Relaxed structures from a DFT study of gaseous SiMe3(nBu); name: butyltrimethylsilane

They can include metastable forms and fragments. An ion may have rearranged or come apart. Learned potentials proposed many of the starting structures.

The neutral form of SiMe3(nBu) (7 C, 18 H and 1 Si atoms, singlet), relaxed in ωB97X-D3(BJ):
26
pbc="F F F"
Si 1.558 -0.27 0.123
C 1.589 -0.13 1.994
H 2.469 -0.644 2.412
H 1.632 0.924 2.312
H 0.692 -0.583 2.446
C 3.132 0.464 -0.584
H 3.23 1.528 -0.313
H 4.022 -0.064 -0.205
H 3.143 0.395 -1.684
C 1.439 -2.078 -0.362
H 2.315 -2.64 0
H 1.395 -2.193 -1.457
H 0.54 -2.551 0.064
C -3.816 0.453 -0.13
C -2.466 0.957 -0.636
C -1.279 0.178 -0.064
C 0.084 0.672 -0.562
H -3.883 0.53 0.969
H -3.971 -0.606 -0.396
H -4.652 1.031 -0.557
H -2.348 2.027 -0.385
H -2.435 0.901 -1.739
H -1.402 -0.892 -0.312
H -1.315 0.233 1.04
H 0.121 0.617 -1.666
H 0.209 1.741 -0.311

The cation of SiMe3(nBu) (7 C, 18 H and 1 Si atoms, charge +1, doublet), relaxed in ωB97X-D3(BJ):
26
pbc="F F F"
Si 1.703 -0.399 0.22
C 1.53 -0.103 2.03
H 2.43 -0.521 2.516
H 1.492 0.969 2.278
H 0.654 -0.61 2.459
C 3.081 0.494 -0.617
H 3.124 1.557 -0.337
H 4.025 0.024 -0.285
H 3.034 0.406 -1.713
C 1.365 -2.108 -0.377
H 2.253 -2.72 -0.133
H 1.229 -2.151 -1.468
H 0.498 -2.565 0.12
C -3.756 0.43 -0.117
C -2.431 0.977 -0.645
C -1.229 0.157 -0.056
C 0.024 0.728 -0.602
H -3.812 0.5 0.98
H -3.9 -0.623 -0.404
H -4.59 1.012 -0.537
H -2.312 2.036 -0.369
H -2.399 0.92 -1.744
H -1.36 -0.896 -0.348
H -1.271 0.234 1.041
H 0.264 0.54 -1.66
H 0.353 1.71 -0.231
